Relaxed structures: P21 HfZrO4(001) [ferroelectric hafnia (100)] on P42/nmc ZrO2(001)

1 cell of HfZrO4(001) on 2 of ZrO2(001), with [010] along [110]; the film is strained by +0.9% and +0.5% in the plane and −0.3% along its normal. The learned potential PET-MAD placed the film on the substrate, for up to three pairs of terminations. DFT then relaxed up to 6 Å on each side of the interface, with the rest of the substrate held and the rest of the film rigid, and the same atoms of each slab alone.

The strained slab of P21 HfZrO4(001) [ferroelectric hafnia (100)] alone (8 Hf, 32 O and 8 Zr atoms), relaxed in r2SCAN+rVV10:
48
Lattice="3.5958 3.5958 0 -3.5958 3.5958 0 0 0 33.6" pbc="T T F"
O 1.778 3.522 6.588
O -1.736 3.662 6.796
Hf 3.533 3.574 7.51
Hf 0.051 3.57 7.687
O 0.353 5.447 8.372
O 0.066 1.678 8.595
O 1.875 3.492 9.154
O -1.289 3.672 9.502
Zr 1.851 5.316 10.103
Zr 1.794 1.823 10.385
O 0.141 5.972 10.98
O -0.087 1.882 11.399
O 1.694 3.709 11.716
O -1.626 4.186 12.181
Hf 3.555 3.626 12.709
Hf 0.089 3.498 13.04
O 0.649 5.502 13.566
O 0.167 1.623 14.081
O 1.96 3.426 14.258
O -1.108 3.694 14.79
Zr 1.877 5.294 15.326
Zr 1.764 1.812 15.651
O 0.171 6.023 16.189
O -0.102 1.896 16.719
O 1.689 3.7 16.897
O -1.625 4.185 17.411
Hf 3.556 3.625 17.939
Hf 0.089 3.497 18.27
O 0.65 5.501 18.796
O 0.167 1.622 19.311
O 1.961 3.425 19.488
O -1.107 3.693 20.02
Zr 1.878 5.293 20.556
Zr 1.765 1.811 20.881
O 0.172 6.022 21.419
O -0.085 1.895 21.89
O 1.706 3.693 22.214
O -1.638 4.119 22.616
Hf -0.002 0.038 23.195
Hf 0.078 3.526 23.503
O 0.459 5.489 24.11
O 0.133 1.687 24.426
O 1.895 3.506 24.958
O -1.351 3.642 25.225
Zr -1.696 1.777 25.924
Zr -1.79 5.387 26.064
O 0.12 5.479 26.844
O 0.06 1.732 27.02

The interface (8 Hf, 60 O and 22 Zr atoms), relaxed in r2SCAN+rVV10:
90
Lattice="3.5958 3.5958 0 -3.5958 3.5958 0 0 0 51.84" pbc="T T F"
O -1.817 3.603 6.588
O 1.779 3.603 6.588
Zr 1.781 1.804 7.536
Zr 1.781 5.4 7.536
O -0.016 1.808 8.473
O -0.016 5.404 8.473
O -1.815 3.605 9.205
O 1.781 3.605 9.205
Zr -0.019 3.597 10.175
Zr 3.577 3.597 10.175
O -0.007 1.799 11.181
O -0.007 5.395 11.181
O -1.8 3.596 11.785
O 1.796 3.596 11.785
Zr -1.798 1.798 12.795
Zr 1.798 1.798 12.795
O 0 1.798 13.836
O 0 5.394 13.836
O -1.798 3.596 14.354
O 1.798 3.596 14.354
Zr 0 0 15.396
Zr 0 3.596 15.396
O 0 1.798 16.437
O 0 5.394 16.437
O -1.798 3.596 16.955
O 1.798 3.596 16.955
Zr -1.798 1.798 17.996
Zr 1.798 1.798 17.996
O 0.011 2.015 18.947
O -0.018 5.397 19.086
O -1.855 3.641 19.517
O 1.885 3.744 19.656
Zr -0.045 3.573 20.504
Zr 0.044 7.113 20.714
O 0.483 1.835 21.443
O 0.127 5.268 21.752
O -1.662 3.451 22.099
O 2.283 3.675 22.437
Zr -1.747 5.291 23.106
Zr 1.757 5.406 23.392
O 0.132 2.324 24.01
O -0.097 5.483 24.429
O -1.901 3.686 24.7
O 1.947 4.136 25.142
Zr -0.045 3.604 25.733
Zr 0.068 7.096 26.04
O 0.641 1.888 26.607
O 0.147 5.237 27.09
O -1.642 3.428 27.313
O 2.41 3.699 27.797
Hf -1.725 5.294 28.34
Hf 1.752 5.419 28.666
O 0.156 2.373 29.205
O -0.12 5.497 29.702
O -1.911 3.694 29.899
O 1.951 4.221 30.419
Zr -0.045 3.61 30.955
Zr 0.068 7.093 31.28
O 0.684 1.904 31.818
O 0.153 5.227 32.348
O -1.639 3.422 32.526
O 2.442 3.703 33.04
Hf -1.714 5.289 33.568
Hf 1.754 5.418 33.899
O 0.162 2.383 34.425
O -0.121 5.496 34.94
O -1.914 3.694 35.117
O 1.95 4.221 35.649
Zr -0.046 3.611 36.185
Zr 0.068 7.094 36.51
O 0.683 1.905 37.048
O 0.153 5.228 37.578
O -1.64 3.422 37.756
O 2.442 3.704 38.27
Hf -1.715 5.29 38.798
Hf 1.753 5.419 39.129
O 0.161 2.384 39.655
O -0.106 5.499 40.12
O -1.893 3.684 40.437
O 1.932 4.158 40.856
Zr -0.01 3.615 41.452
Zr 0.049 7.108 41.734
O 0.478 1.872 42.348
O 0.061 5.284 42.682
O -1.743 3.478 43.246
O 2.145 3.646 43.472
Hf -1.752 5.366 44.156
Hf 1.739 5.373 44.334
O 0.054 1.863 45.062
O -0.023 5.324 45.255

The strained slab of P21 HfZrO4(001) [ferroelectric hafnia (100)] alone (8 Hf, 32 O and 8 Zr atoms), relaxed in r2SCAN+rVV10:
48
Lattice="3.5958 3.5958 0 -3.5958 3.5958 0 0 0 33.6" pbc="T T F"
O -1.76 3.517 6.588
O 1.901 3.683 6.773
Zr -0.016 3.576 7.535
Zr -3.51 3.566 7.677
O 0.431 1.835 8.379
O 0.07 5.293 8.634
O -1.682 3.474 9.175
O 2.253 3.685 9.5
Hf -1.736 5.314 10.095
Hf -1.81 1.827 10.408
O 0.147 2.321 10.985
O -0.103 5.483 11.384
O -1.896 3.692 11.713
O 1.956 4.218 12.183
Zr -0.04 3.607 12.719
Zr 0.073 7.09 13.044
O 0.689 1.901 13.582
O 0.158 5.224 14.112
O -1.635 3.418 14.29
O 2.447 3.7 14.804
Hf -1.709 5.286 15.332
Hf 1.758 5.415 15.663
O 0.166 2.38 16.189
O -0.117 5.493 16.704
O -1.91 3.691 16.881
O 1.955 4.218 17.413
Zr -0.041 3.607 17.95
Zr 0.072 7.091 18.274
O 0.688 1.902 18.812
O 0.157 5.225 19.343
O -1.636 3.419 19.52
O 2.446 3.701 20.034
Hf -1.71 5.286 20.562
Hf 1.758 5.416 20.893
O 0.165 2.381 21.419
O -0.102 5.496 21.884
O -1.888 3.681 22.201
O 1.936 4.155 22.62
Zr -0.005 3.612 23.216
Zr 0.054 7.105 23.498
O 0.483 1.869 24.112
O 0.065 5.281 24.447
O -1.738 3.475 25.01
O 2.15 3.643 25.237
Hf -1.748 5.363 25.92
Hf 1.744 5.369 26.098
O 0.058 1.86 26.826
O -0.019 5.321 27.019
